Relaxed structures from a DFT study of these cases:
- a 2-atom Rh cluster on bare NiAl(110)
- a single Rh adatom on bare NiAl(110)
- a 3-atom Rh cluster on bare NiAl(110)
- a 4-atom Rh cluster on bare NiAl(110)
- a 5-atom Rh cluster on bare NiAl(110)
- a 6-atom Rh cluster on bare NiAl(110)

They can include metastable forms and reference structures, such as a clean host or a free molecule. Learned potentials proposed many of the starting structures, and made any amorphous part.

A slab (Al32Ni32Rh4, net moment 4.1 μB), relaxed in r2SCAN+rVV10 with the first 32 atoms held:
68
Lattice="11.4299 0 0 -5.7149 8.0822 0 0 0 24.6" pbc="T T F"
Al 1.429 0 2
Al 4.286 0 2
Al 7.144 0 2
Al 10.001 0 2
Ni 0 2.021 2
Ni 2.858 2.021 2
Ni 5.715 2.021 2
Ni 8.572 2.021 2
Al -1.429 4.041 2
Al 1.429 4.041 2
Al 4.286 4.041 2
Al 7.144 4.041 2
Ni -2.858 6.062 2
Ni 0 6.062 2
Ni 2.858 6.062 2
Ni 5.715 6.062 2
Ni 0 0 4.021
Ni 2.858 0 4.021
Ni 5.715 0 4.021
Ni 8.572 0 4.021
Al -1.429 2.021 4.021
Al 1.429 2.021 4.021
Al 4.286 2.021 4.021
Al 7.144 2.021 4.021
Ni -2.858 4.041 4.021
Ni 0 4.041 4.021
Ni 2.858 4.041 4.021
Ni 5.715 4.041 4.021
Al -4.286 6.062 4.021
Al -1.429 6.062 4.021
Al 1.429 6.062 4.021
Al 4.286 6.062 4.021
Al 1.451 0.008 6.018
Al 4.264 0.008 6.018
Ni 0.012 2.033 6.046
Ni 2.858 2.048 6.02
Ni 5.703 2.033 6.046
Ni 8.572 1.975 6.044
Al -1.443 4.02 6.028
Al 7.158 4.02 6.028
Ni -2.857 6.039 6.015
Ni -0.038 6.051 6.021
Ni 2.857 6.075 6.02
Ni 5.753 6.052 6.021
Al 1.375 8.076 6.028
Al 4.34 8.076 6.028
Al 1.436 4.059 6.052
Al 4.279 4.059 6.052
Ni 2.857 7.916 7.834
Ni 2.858 0.033 7.943
Ni -0.031 4.044 7.934
Ni 5.746 4.045 7.934
Ni 0.164 0.024 7.998
Ni 5.551 0.024 7.998
Ni -2.858 4.073 7.976
Ni 2.858 4.084 8.02
Al -1.392 1.997 8.124
Al 7.107 1.998 8.124
Al 1.266 6.08 8.12
Al 4.449 6.08 8.12
Al 1.464 2.073 8.159
Al 4.252 2.073 8.159
Al -4.234 6.067 8.154
Al -1.481 6.066 8.154
Rh 2.858 6.055 9.835
Rh 7.251 0.24 9.88
Rh 9.895 0.238 9.88
Rh 8.573 2.516 9.951

A slab (Al32Ni32Rh4, net moment 1.5 μB), relaxed in r2SCAN+rVV10 with the first 32 atoms held:
68
Lattice="11.4299 0 0 -5.7149 8.0822 0 0 0 24.6" pbc="T T F"
Al 1.429 0 2
Al 4.286 0 2
Al 7.144 0 2
Al 10.001 0 2
Ni 0 2.021 2
Ni 2.858 2.021 2
Ni 5.715 2.021 2
Ni 8.572 2.021 2
Al -1.429 4.041 2
Al 1.429 4.041 2
Al 4.286 4.041 2
Al 7.144 4.041 2
Ni -2.858 6.062 2
Ni 0 6.062 2
Ni 2.858 6.062 2
Ni 5.715 6.062 2
Ni 0 0 4.021
Ni 2.858 0 4.021
Ni 5.715 0 4.021
Ni 8.572 0 4.021
Al -1.429 2.021 4.021
Al 1.429 2.021 4.021
Al 4.286 2.021 4.021
Al 7.144 2.021 4.021
Ni -2.858 4.041 4.021
Ni 0 4.041 4.021
Ni 2.858 4.041 4.021
Ni 5.715 4.041 4.021
Al -4.286 6.062 4.021
Al -1.429 6.062 4.021
Al 1.429 6.062 4.021
Al 4.286 6.062 4.021
Al 1.456 0.007 6.002
Al 4.259 0.006 6.002
Al 7.058 0.007 6.023
Al 10.086 0.007 6.022
Ni 8.572 2.007 6.029
Ni 0.034 2.051 6.029
Ni 2.858 2.052 6.009
Ni 5.681 2.051 6.029
Al -1.433 4.027 6.045
Al 7.148 4.027 6.046
Al 1.442 4.082 6.031
Al 4.274 4.082 6.032
Ni -2.858 6.04 6.023
Ni -0.025 6.056 6.032
Ni 2.858 6.098 6.049
Ni 5.74 6.056 6.032
Ni 8.573 0.025 7.731
Ni 2.857 0.009 7.925
Ni 0.038 4.071 7.933
Ni 2.857 4.115 7.95
Ni 5.677 4.071 7.933
Ni -2.857 4.066 7.984
Ni -5.496 8.08 7.995
Ni -0.219 8.08 7.995
Al -1.316 1.994 8.15
Al 7.031 1.994 8.15
Al 1.477 2.071 8.148
Al 4.238 2.071 8.148
Al -4.264 6.04 8.162
Al -1.451 6.04 8.162
Al 1.407 6.125 8.222
Al 4.308 6.124 8.224
Rh 7.276 0.065 9.814
Rh 9.869 0.065 9.815
Rh 8.573 2.39 9.925
Rh 8.572 0.733 11.767

A slab (Al32Ni32Rh4, net moment 1.3 μB), relaxed in RPBE with the first 32 atoms held:
68
Lattice="11.4299 0 0 -5.7149 8.0822 0 0 0 24.6" pbc="T T F"
Al 1.429 0 2
Al 4.286 0 2
Al 7.144 0 2
Al 10.001 0 2
Ni 0 2.021 2
Ni 2.858 2.021 2
Ni 5.715 2.021 2
Ni 8.572 2.021 2
Al -1.429 4.041 2
Al 1.429 4.041 2
Al 4.286 4.041 2
Al 7.144 4.041 2
Ni -2.858 6.062 2
Ni 0 6.062 2
Ni 2.858 6.062 2
Ni 5.715 6.062 2
Ni 0 0 4.021
Ni 2.858 0 4.021
Ni 5.715 0 4.021
Ni 8.572 0 4.021
Al -1.429 2.021 4.021
Al 1.429 2.021 4.021
Al 4.286 2.021 4.021
Al 7.144 2.021 4.021
Ni -2.858 4.041 4.021
Ni 0 4.041 4.021
Ni 2.858 4.041 4.021
Ni 5.715 4.041 4.021
Al -4.286 6.062 4.021
Al -1.429 6.062 4.021
Al 1.429 6.062 4.021
Al 4.286 6.062 4.021
Al 1.429 0 6.129
Al 7.144 0 6.129
Al 10.001 0.023 6.112
Ni 0.023 2.041 6.101
Ni 2.866 2.007 6.106
Ni 5.707 2.007 6.106
Ni 8.549 2.041 6.102
Al -1.429 4.041 6.093
Al 1.479 4.041 6.075
Al 4.286 4.041 6.122
Al 7.094 4.042 6.075
Ni -2.88 6.042 6.102
Ni 0.023 6.042 6.101
Ni 2.866 6.076 6.106
Ni 5.707 6.076 6.106
Al -1.429 8.06 6.112
Ni 0.103 4.042 7.99
Ni 8.469 4.041 7.991
Ni 2.87 0.007 8.099
Ni 5.702 0.007 8.099
Ni 2.884 4.042 8.109
Ni 5.689 4.042 8.109
Ni 2.871 8.076 8.099
Ni 5.702 8.076 8.099
Al 10.001 2.016 8.232
Al -1.429 6.067 8.232
Al 4.286 2.023 8.305
Al 4.286 6.06 8.305
Al 1.462 1.987 8.372
Al 7.11 1.987 8.372
Al 1.462 6.096 8.371
Al 7.11 6.096 8.372
Rh -0.092 2.766 10.131
Rh 8.665 2.765 10.131
Rh -2.765 5.317 10.131
Rh -0.092 5.318 10.131

A slab (Al32Ni32Rh4), relaxed in RPBE with the first 32 atoms held:
68
Lattice="11.4299 0 0 -5.7149 8.0822 0 0 0 24.6" pbc="T T F"
Al 1.429 0 2
Al 4.286 0 2
Al 7.144 0 2
Al 10.001 0 2
Ni 0 2.021 2
Ni 2.858 2.021 2
Ni 5.715 2.021 2
Ni 8.572 2.021 2
Al -1.429 4.041 2
Al 1.429 4.041 2
Al 4.286 4.041 2
Al 7.144 4.041 2
Ni -2.858 6.062 2
Ni 0 6.062 2
Ni 2.858 6.062 2
Ni 5.715 6.062 2
Ni 0 0 4.021
Ni 2.858 0 4.021
Ni 5.715 0 4.021
Ni 8.572 0 4.021
Al -1.429 2.021 4.021
Al 1.429 2.021 4.021
Al 4.286 2.021 4.021
Al 7.144 2.021 4.021
Ni -2.858 4.041 4.021
Ni 0 4.041 4.021
Ni 2.858 4.041 4.021
Ni 5.715 4.041 4.021
Al -4.286 6.062 4.021
Al -1.429 6.062 4.021
Al 1.429 6.062 4.021
Al 4.286 6.062 4.021
Al 1.452 0.01 6.074
Al 4.263 0.01 6.074
Al 7.081 0.008 6.09
Al 10.064 0.008 6.089
Ni 0.02 2.049 6.112
Ni 5.695 2.049 6.112
Ni 8.572 2.01 6.118
Ni 2.857 2.055 6.077
Al -1.435 4.031 6.121
Al 7.15 4.031 6.121
Al 1.438 4.079 6.109
Al 4.277 4.079 6.109
Ni -2.857 6.044 6.09
Ni -0.02 6.059 6.106
Ni 2.857 6.093 6.131
Ni 5.735 6.059 6.107
Ni 8.573 0.014 7.893
Ni 0.187 0.011 8.117
Ni 2.857 0.017 8.064
Ni 5.527 0.011 8.117
Ni -2.857 4.069 8.131
Ni 0.031 4.077 8.081
Ni 2.857 4.124 8.099
Ni 5.684 4.077 8.081
Al 1.475 2.077 8.295
Al 4.24 2.077 8.296
Al -4.264 6.053 8.312
Al -1.451 6.053 8.312
Al -1.332 1.999 8.351
Al 7.047 1.999 8.351
Al 1.406 6.125 8.424
Al 4.309 6.124 8.425
Rh 7.257 0.056 10.045
Rh 9.887 0.056 10.045
Rh 8.572 2.427 10.175
Rh 8.572 0.747 12.039

A slab (Al32Ni32Rh5, net moment 5.5 μB), relaxed in r2SCAN+rVV10 with the first 32 atoms held:
69
Lattice="11.4299 0 0 -5.7149 8.0822 0 0 0 24.6" pbc="T T F"
Al 1.429 0 2
Al 4.286 0 2
Al 7.144 0 2
Al 10.001 0 2
Ni 0 2.021 2
Ni 2.858 2.021 2
Ni 5.715 2.021 2
Ni 8.572 2.021 2
Al -1.429 4.041 2
Al 1.429 4.041 2
Al 4.286 4.041 2
Al 7.144 4.041 2
Ni -2.858 6.062 2
Ni 0 6.062 2
Ni 2.858 6.062 2
Ni 5.715 6.062 2
Ni 0 0 4.021
Ni 2.858 0 4.021
Ni 5.715 0 4.021
Ni 8.572 0 4.021
Al -1.429 2.021 4.021
Al 1.429 2.021 4.021
Al 4.286 2.021 4.021
Al 7.144 2.021 4.021
Ni -2.858 4.041 4.021
Ni 0 4.041 4.021
Ni 2.858 4.041 4.021
Ni 5.715 4.041 4.021
Al -4.286 6.062 4.021
Al -1.429 6.062 4.021
Al 1.429 6.062 4.021
Al 4.286 6.062 4.021
Ni 0.002 1.987 6.036
Ni 2.828 2.013 6.032
Ni 8.6 2.025 6.044
Al -1.376 4.045 5.954
Al 1.39 4.047 5.96
Al 4.26 4.042 6.043
Ni -2.831 6.069 6.042
Ni 0.003 6.104 6.041
Ni 2.831 6.077 6.036
Al -4.3 8.057 6.049
Al 4.298 0.027 6.058
Al 7.132 0.034 6.051
Ni 5.717 2.06 6.074
Al 7.168 4.045 6.102
Ni 5.71 6.024 6.076
Al 4.295 8.063 6.052
Ni 8.566 0.016 7.948
Ni -2.533 4.046 7.922
Ni 2.648 4.037 7.884
Ni 0.031 4.05 7.914
Ni -2.868 8.076 7.95
Ni 5.721 0.069 8.036
Ni 5.718 8.045 8.028
Al 7.256 2.073 8.149
Ni 5.604 4.031 8.06
Al -4.194 6.023 8.129
Al -1.371 1.978 8.185
Al 1.385 1.986 8.174
Al 4.149 2.034 8.154
Al -1.371 6.12 8.187
Al 1.393 6.109 8.176
Al 4.159 6.054 8.153
Rh 7.415 4.096 9.806
Rh 5.689 2.113 9.962
Rh 3.913 4.119 9.952
Rh 5.701 6.097 9.963
Rh 5.726 4.11 11.624

A slab (Al32Ni32Rh5, net moment 3.8 μB), relaxed in r2SCAN+rVV10 with the first 32 atoms held:
69
Lattice="11.4299 0 0 -5.7149 8.0822 0 0 0 24.6" pbc="T T F"
Al 1.429 0 2
Al 4.286 0 2
Al 7.144 0 2
Al 10.001 0 2
Ni 0 2.021 2
Ni 2.858 2.021 2
Ni 5.715 2.021 2
Ni 8.572 2.021 2
Al -1.429 4.041 2
Al 1.429 4.041 2
Al 4.286 4.041 2
Al 7.144 4.041 2
Ni -2.858 6.062 2
Ni 0 6.062 2
Ni 2.858 6.062 2
Ni 5.715 6.062 2
Ni 0 0 4.021
Ni 2.858 0 4.021
Ni 5.715 0 4.021
Ni 8.572 0 4.021
Al -1.429 2.021 4.021
Al 1.429 2.021 4.021
Al 4.286 2.021 4.021
Al 7.144 2.021 4.021
Ni -2.858 4.041 4.021
Ni 0 4.041 4.021
Ni 2.858 4.041 4.021
Ni 5.715 4.041 4.021
Al -4.286 6.062 4.021
Al -1.429 6.062 4.021
Al 1.429 6.062 4.021
Al 4.286 6.062 4.021
Al 4.29 0.005 6.024
Al 7.13 0.023 6.039
Ni 0.021 1.986 6.018
Ni 2.85 2.001 6.036
Ni 8.588 2.013 6.011
Ni 5.696 2.058 6.024
Al -1.407 4.025 6.041
Al 1.418 4.039 6.01
Al 4.221 4.056 5.995
Ni -2.821 6.042 6.05
Ni 5.724 6.044 6.029
Ni -0.001 6.082 6.02
Ni 2.814 6.098 6.042
Al -4.278 8.048 6.044
Al 7.191 4.047 6.06
Al 4.293 8.064 6.077
Ni 5.602 4.204 7.837
Ni 0.057 4.021 7.94
Ni -2.829 8.05 7.943
Ni 8.513 0.011 8.016
Al 7.095 2.069 8.017
Ni 2.742 4.035 7.981
Ni -5.635 8.005 8.027
Ni -0.038 8.043 7.976
Al -1.274 1.944 8.094
Al 4.232 2.025 8.133
Ni -2.62 3.967 8.121
Al 4.114 6.086 8.13
Al 1.448 1.971 8.155
Al -4.121 5.98 8.161
Al -1.372 6.041 8.165
Al 1.383 6.068 8.16
Rh 8.6 1.875 9.842
Rh 6.979 3.847 9.835
Rh 4.365 3.759 9.934
Rh 5.679 6.084 9.861
Rh 5.755 1.533 9.951

A slab (Al32Ni32Rh5, net moment 3.8 μB), relaxed in r2SCAN+rVV10 with the first 32 atoms held:
69
Lattice="11.4299 0 0 -5.7149 8.0822 0 0 0 24.6" pbc="T T F"
Al 1.429 0 2
Al 4.286 0 2
Al 7.144 0 2
Al 10.001 0 2
Ni 0 2.021 2
Ni 2.858 2.021 2
Ni 5.715 2.021 2
Ni 8.572 2.021 2
Al -1.429 4.041 2
Al 1.429 4.041 2
Al 4.286 4.041 2
Al 7.144 4.041 2
Ni -2.858 6.062 2
Ni 0 6.062 2
Ni 2.858 6.062 2
Ni 5.715 6.062 2
Ni 0 0 4.021
Ni 2.858 0 4.021
Ni 5.715 0 4.021
Ni 8.572 0 4.021
Al -1.429 2.021 4.021
Al 1.429 2.021 4.021
Al 4.286 2.021 4.021
Al 7.144 2.021 4.021
Ni -2.858 4.041 4.021
Ni 0 4.041 4.021
Ni 2.858 4.041 4.021
Ni 5.715 4.041 4.021
Al -4.286 6.062 4.021
Al -1.429 6.062 4.021
Al 1.429 6.062 4.021
Al 4.286 6.062 4.021
Al 7.212 0.016 5.991
Al 10.011 0.001 6.011
Ni 0.001 2.044 6.02
Ni 5.705 2.003 6.029
Ni 8.613 2.06 6.043
Al 1.426 4.047 6.025
Al 4.279 4.009 6.043
Al -1.415 4.066 6.042
Ni 2.866 6.044 6.036
Ni 5.693 6.031 6.018
Ni -2.874 6.056 6.012
Ni 0.021 6.1 6.024
Al -4.309 8.069 6.042
Al 4.238 0.006 6.059
Ni 2.824 2.002 6.051
Al 7.137 4.026 6.078
Ni 5.833 0.15 7.828
Ni 2.832 4.013 7.943
Ni 5.657 8.067 7.94
Ni 8.683 -0.001 7.98
Ni 0.041 4.008 7.98
Ni 5.634 3.972 8.026
Ni -2.8 4.058 8.021
Al -1.381 6.113 8.017
Al 7.308 2.047 8.132
Al 6.988 5.988 8.097
Al 1.486 6.07 8.137
Ni -3.095 8.015 8.118
Al 4.131 1.942 8.159
Al -1.384 2.034 8.159
Al 1.373 2.005 8.164
Al 4.267 6.018 8.153
Rh -2.885 5.943 9.844
Rh -1.265 7.917 9.832
Rh 5.752 2.076 9.87
Rh 1.347 7.83 9.934
Rh -0.039 5.599 9.953

A slab (Al32Ni32Rh5, net moment 5.3 μB), relaxed in r2SCAN+rVV10 with the first 32 atoms held:
69
Lattice="11.4299 0 0 -5.7149 8.0822 0 0 0 24.6" pbc="T T F"
Al 1.429 0 2
Al 4.286 0 2
Al 7.144 0 2
Al 10.001 0 2
Ni 0 2.021 2
Ni 2.858 2.021 2
Ni 5.715 2.021 2
Ni 8.572 2.021 2
Al -1.429 4.041 2
Al 1.429 4.041 2
Al 4.286 4.041 2
Al 7.144 4.041 2
Ni -2.858 6.062 2
Ni 0 6.062 2
Ni 2.858 6.062 2
Ni 5.715 6.062 2
Ni 0 0 4.021
Ni 2.858 0 4.021
Ni 5.715 0 4.021
Ni 8.572 0 4.021
Al -1.429 2.021 4.021
Al 1.429 2.021 4.021
Al 4.286 2.021 4.021
Al 7.144 2.021 4.021
Ni -2.858 4.041 4.021
Ni 0 4.041 4.021
Ni 2.858 4.041 4.021
Ni 5.715 4.041 4.021
Al -4.286 6.062 4.021
Al -1.429 6.062 4.021
Al 1.429 6.062 4.021
Al 4.286 6.062 4.021
Al 1.477 4.042 5.949
Al 4.238 4.042 5.949
Al 7.155 0.029 6.046
Al 9.99 0.029 6.046
Ni 0.031 2.014 6.029
Ni 2.858 1.98 6.03
Ni 5.684 2.014 6.028
Ni 0.031 6.069 6.029
Ni 2.857 6.103 6.03
Ni 5.684 6.069 6.029
Al -4.275 8.054 6.046
Al -1.44 8.054 6.046
Ni 8.572 2.062 6.069
Al -1.406 4.041 6.066
Al 7.121 4.042 6.066
Ni -2.857 6.021 6.069
Ni 0 0.001 7.939
Ni 5.715 0.001 7.939
Ni 0.265 4.041 7.883
Ni 2.857 4.042 7.902
Ni 5.449 4.042 7.883
Ni 8.572 0.057 8.023
Ni -2.858 8.027 8.022
Al -1.305 2.055 8.125
Al 7.02 2.056 8.126
Ni -2.857 4.041 8.061
Al -1.306 6.028 8.125
Al 7.021 6.028 8.124
Al 1.48 1.976 8.163
Al 4.235 1.976 8.164
Al 1.479 6.107 8.164
Al 4.235 6.107 8.164
Rh 8.573 2.054 9.932
Rh -1.094 4.044 9.872
Rh 6.81 4.045 9.872
Rh -2.858 6.034 9.932
Rh -2.857 4.044 11.595

A slab (Al32Ni32Rh5, net moment 1.4 μB), relaxed in RPBE with the first 32 atoms held:
69
Lattice="11.4299 0 0 -5.7149 8.0822 0 0 0 24.6" pbc="T T F"
Al 1.429 0 2
Al 4.286 0 2
Al 7.144 0 2
Al 10.001 0 2
Ni 0 2.021 2
Ni 2.858 2.021 2
Ni 5.715 2.021 2
Ni 8.572 2.021 2
Al -1.429 4.041 2
Al 1.429 4.041 2
Al 4.286 4.041 2
Al 7.144 4.041 2
Ni -2.858 6.062 2
Ni 0 6.062 2
Ni 2.858 6.062 2
Ni 5.715 6.062 2
Ni 0 0 4.021
Ni 2.858 0 4.021
Ni 5.715 0 4.021
Ni 8.572 0 4.021
Al -1.429 2.021 4.021
Al 1.429 2.021 4.021
Al 4.286 2.021 4.021
Al 7.144 2.021 4.021
Ni -2.858 4.041 4.021
Ni 0 4.041 4.021
Ni 2.858 4.041 4.021
Ni 5.715 4.041 4.021
Al -4.286 6.062 4.021
Al -1.429 6.062 4.021
Al 1.429 6.062 4.021
Al 4.286 6.062 4.021
Al 4.226 4.049 6.037
Al 4.291 0.003 6.115
Al 7.139 0.019 6.136
Ni 0.017 1.994 6.087
Ni 2.849 1.999 6.111
Ni 5.701 2.039 6.102
Ni 8.59 2.016 6.079
Al -1.407 4.036 6.113
Al 1.421 4.045 6.079
Al 7.186 4.043 6.126
Ni -2.839 6.047 6.147
Ni 5.715 6.041 6.118
Ni 0.006 6.082 6.085
Ni 2.841 6.095 6.142
Al -4.286 8.051 6.113
Al 4.293 8.067 6.16
Ni 5.583 4.069 7.926
Ni 0.063 4.047 8.078
Ni 2.772 4.051 8.091
Ni -2.857 8.063 8.089
Ni -0.033 8.069 8.149
Ni 8.545 0.013 8.181
Al -1.295 1.968 8.23
Al 7.12 2.08 8.189
Ni -5.64 8.045 8.17
Al 1.437 1.999 8.301
Ni -2.617 4.019 8.252
Al -4.195 5.981 8.321
Al -1.377 6.075 8.312
Al 1.4 6.089 8.308
Al 4.198 2.033 8.35
Al 4.188 6.066 8.367
Rh 6.963 4.034 10.024
Rh 8.621 2.042 10.066
Rh 4.359 3.973 10.148
Rh 5.747 1.667 10.16
Rh 5.723 6.337 10.172

A slab (Al32Ni32Rh5, net moment 4.1 μB), relaxed in RPBE with the first 32 atoms held:
69
Lattice="11.4299 0 0 -5.7149 8.0822 0 0 0 24.6" pbc="T T F"
Al 1.429 0 2
Al 4.286 0 2
Al 7.144 0 2
Al 10.001 0 2
Ni 0 2.021 2
Ni 2.858 2.021 2
Ni 5.715 2.021 2
Ni 8.572 2.021 2
Al -1.429 4.041 2
Al 1.429 4.041 2
Al 4.286 4.041 2
Al 7.144 4.041 2
Ni -2.858 6.062 2
Ni 0 6.062 2
Ni 2.858 6.062 2
Ni 5.715 6.062 2
Ni 0 0 4.021
Ni 2.858 0 4.021
Ni 5.715 0 4.021
Ni 8.572 0 4.021
Al -1.429 2.021 4.021
Al 1.429 2.021 4.021
Al 4.286 2.021 4.021
Al 7.144 2.021 4.021
Ni -2.858 4.041 4.021
Ni 0 4.041 4.021
Ni 2.858 4.041 4.021
Ni 5.715 4.041 4.021
Al -4.286 6.062 4.021
Al -1.429 6.062 4.021
Al 1.429 6.062 4.021
Al 4.286 6.062 4.021
Al 1.472 4.041 6.017
Al 4.243 4.042 6.018
Al 7.154 0.027 6.124
Al 9.991 0.027 6.124
Ni 0.023 2.014 6.108
Ni 2.857 1.981 6.103
Ni 5.692 2.014 6.109
Ni 8.572 2.054 6.147
Al -1.413 4.041 6.138
Al 7.127 4.041 6.138
Ni -2.857 6.029 6.147
Ni 0.023 6.069 6.109
Ni 2.857 6.101 6.103
Ni 5.692 6.069 6.109
Al -4.276 8.056 6.124
Al -1.439 8.056 6.124
Ni 0.249 4.041 8.01
Ni 2.857 4.042 8.034
Ni 5.465 4.041 8.011
Ni 0 0 8.085
Ni 5.715 0.001 8.085
Ni 8.572 0.057 8.174
Ni -2.857 4.041 8.185
Ni -2.858 8.027 8.174
Al 1.479 1.978 8.322
Al 4.236 1.978 8.323
Al -1.316 2.067 8.304
Al 7.031 2.067 8.304
Al -1.316 6.016 8.304
Al 7.031 6.016 8.304
Al 1.479 6.105 8.323
Al 4.236 6.105 8.323
Rh -1.069 4.043 10.093
Rh 6.784 4.043 10.092
Rh 8.573 2.039 10.168
Rh -2.857 6.047 10.169
Rh -2.857 4.043 11.865

A slab (Al32Ni32Rh6, net moment 5.2 μB), relaxed in r2SCAN+rVV10 with the first 32 atoms held:
70
Lattice="11.4299 0 0 -5.7149 8.0822 0 0 0 24.6" pbc="T T F"
Al 1.429 0 2
Al 4.286 0 2
Al 7.144 0 2
Al 10.001 0 2
Ni 0 2.021 2
Ni 2.858 2.021 2
Ni 5.715 2.021 2
Ni 8.572 2.021 2
Al -1.429 4.041 2
Al 1.429 4.041 2
Al 4.286 4.041 2
Al 7.144 4.041 2
Ni -2.858 6.062 2
Ni 0 6.062 2
Ni 2.858 6.062 2
Ni 5.715 6.062 2
Ni 0 0 4.021
Ni 2.858 0 4.021
Ni 5.715 0 4.021
Ni 8.572 0 4.021
Al -1.429 2.021 4.021
Al 1.429 2.021 4.021
Al 4.286 2.021 4.021
Al 7.144 2.021 4.021
Ni -2.858 4.041 4.021
Ni 0 4.041 4.021
Ni 2.858 4.041 4.021
Ni 5.715 4.041 4.021
Al -4.286 6.062 4.021
Al -1.429 6.062 4.021
Al 1.429 6.062 4.021
Al 4.286 6.062 4.021
Al 1.46 0.001 5.995
Al 4.242 0 5.993
Al 9.995 0.001 6.012
Ni 0.035 2.019 6.006
Ni 8.557 2.004 6.028
Ni 2.841 6.077 6.031
Ni 5.75 6.065 6.007
Al 7.154 0 6.122
Ni 2.842 2.046 6.058
Ni 5.711 2.009 6.061
Al -1.426 4.047 6.053
Al 4.292 4.035 6.053
Al 7.141 4.026 6.053
Al 1.427 4.055 6.054
Ni -2.873 6.036 6.059
Ni -0.003 6.071 6.059
Ni 0.076 -0.001 7.858
Ni 2.828 0 7.956
Ni 5.46 0 7.957
Al -1.358 2.1 7.984
Ni 2.839 4.048 8.009
Ni 5.744 3.993 7.996
Ni 8.551 4.035 8.006
Ni 0.028 4.087 7.995
Al 4.365 5.982 7.988
Al 7.072 1.927 8.147
Al 1.355 6.153 8.148
Al 4.24 2.046 8.188
Al 1.456 2.057 8.237
Al -4.258 6.025 8.241
Al -1.477 6.035 8.185
Ni 3.142 8.079 8.174
Rh 7.051 0.001 9.86
Rh -0.221 1.306 9.916
Rh 8.676 2.144 9.904
Rh 2.963 5.956 9.898
Rh 5.499 6.782 9.925
Rh 9.265 0.007 11.176

A slab (Al32Ni32Rh6, net moment 5.6 μB), relaxed in r2SCAN+rVV10 with the first 32 atoms held:
70
Lattice="11.4299 0 0 -5.7149 8.0822 0 0 0 24.6" pbc="T T F"
Al 1.429 0 2
Al 4.286 0 2
Al 7.144 0 2
Al 10.001 0 2
Ni 0 2.021 2
Ni 2.858 2.021 2
Ni 5.715 2.021 2
Ni 8.572 2.021 2
Al -1.429 4.041 2
Al 1.429 4.041 2
Al 4.286 4.041 2
Al 7.144 4.041 2
Ni -2.858 6.062 2
Ni 0 6.062 2
Ni 2.858 6.062 2
Ni 5.715 6.062 2
Ni 0 0 4.021
Ni 2.858 0 4.021
Ni 5.715 0 4.021
Ni 8.572 0 4.021
Al -1.429 2.021 4.021
Al 1.429 2.021 4.021
Al 4.286 2.021 4.021
Al 7.144 2.021 4.021
Ni -2.858 4.041 4.021
Ni 0 4.041 4.021
Ni 2.858 4.041 4.021
Ni 5.715 4.041 4.021
Al -4.286 6.062 4.021
Al -1.429 6.062 4.021
Al 1.429 6.062 4.021
Al 4.286 6.062 4.021
Ni 2.895 2.022 6.01
Ni 5.661 2.018 5.985
Ni 8.584 2.018 6.045
Al 1.463 4.047 6.037
Al 4.289 4.076 6.023
Al 7.082 4.051 5.954
Al -1.428 8.048 6.022
Al -4.253 8.08 6.036
Al 1.366 8.071 5.959
Al 10.039 0.015 6.08
Ni 0.025 2.024 6.061
Al -1.396 4.026 6.091
Ni -2.851 6.032 6.059
Ni 0 6.025 6.065
Ni 2.863 6.092 6.057
Ni 5.714 6.098 6.064
Ni 8.368 4.104 7.837
Ni 2.674 8.025 7.831
Ni -2.771 8.039 7.949
Al 7.043 2.019 7.964
Ni 2.94 4.09 7.95
Ni 5.687 4.114 7.969
Ni -0.037 8.011 7.974
Ni 0.212 0.039 8.061
Al 1.629 2.021 8.103
Ni 0.223 4.009 8.071
Al 4.349 2.027 8.166
Al 9.886 2.018 8.16
Al -1.401 5.985 8.228
Al 4.323 6.134 8.227
Al 1.433 6.05 8.263
Al -4.286 6.087 8.254
Rh 9.83 0.068 9.791
Rh -1.604 3.955 9.779
Rh 7.329 0.685 9.932
Rh 0.078 2.02 9.914
Rh 7.315 3.339 9.94
Rh 9.088 2.02 11.278

A slab (Al32Ni32Rh6, net moment 2 μB), relaxed in r2SCAN+rVV10 with the first 32 atoms held:
70
Lattice="11.4299 0 0 -5.7149 8.0822 0 0 0 24.6" pbc="T T F"
Al 1.429 0 2
Al 4.286 0 2
Al 7.144 0 2
Al 10.001 0 2
Ni 0 2.021 2
Ni 2.858 2.021 2
Ni 5.715 2.021 2
Ni 8.572 2.021 2
Al -1.429 4.041 2
Al 1.429 4.041 2
Al 4.286 4.041 2
Al 7.144 4.041 2
Ni -2.858 6.062 2
Ni 0 6.062 2
Ni 2.858 6.062 2
Ni 5.715 6.062 2
Ni 0 0 4.021
Ni 2.858 0 4.021
Ni 5.715 0 4.021
Ni 8.572 0 4.021
Al -1.429 2.021 4.021
Al 1.429 2.021 4.021
Al 4.286 2.021 4.021
Al 7.144 2.021 4.021
Ni -2.858 4.041 4.021
Ni 0 4.041 4.021
Ni 2.858 4.041 4.021
Ni 5.715 4.041 4.021
Al -4.286 6.062 4.021
Al -1.429 6.062 4.021
Al 1.429 6.062 4.021
Al 4.286 6.062 4.021
Al 1.442 0.019 6.037
Al 4.266 0.03 6.008
Al 7.093 0.008 6.029
Ni 8.588 1.974 6.039
Al -1.437 4.025 6.006
Al 7.173 4.026 6.023
Al 1.411 4.059 6.02
Ni 5.759 6.048 6
Ni -2.846 6.056 6.012
Ni -0.044 6.072 6.007
Ni 2.848 6.072 6.021
Al 4.34 8.07 6.03
Ni -0.003 2.021 6.061
Ni 2.865 2.069 6.06
Ni 5.693 2.056 6.088
Al 4.289 4.056 6.109
Ni 2.871 7.947 7.849
Ni 2.884 0.088 7.941
Ni -0.056 4.068 7.923
Ni 5.546 0.072 7.996
Ni -2.794 4.089 7.965
Al 4.362 6.002 8.003
Ni 0.136 0.037 8.063
Al 7.145 1.979 8.113
Ni 2.607 4.11 8.074
Ni 5.976 4.092 8.067
Al -4.148 6.125 8.119
Al -1.463 6.106 8.147
Al 1.219 6.143 8.12
Al -1.401 2.02 8.157
Al 1.415 2.058 8.172
Al 4.254 2.135 8.214
Rh 4.321 3.994 9.846
Rh 2.84 6.112 9.808
Rh 7.218 0.258 9.907
Rh 9.859 0.298 9.92
Rh 5.726 6.234 9.903
Rh 8.515 2.565 9.965
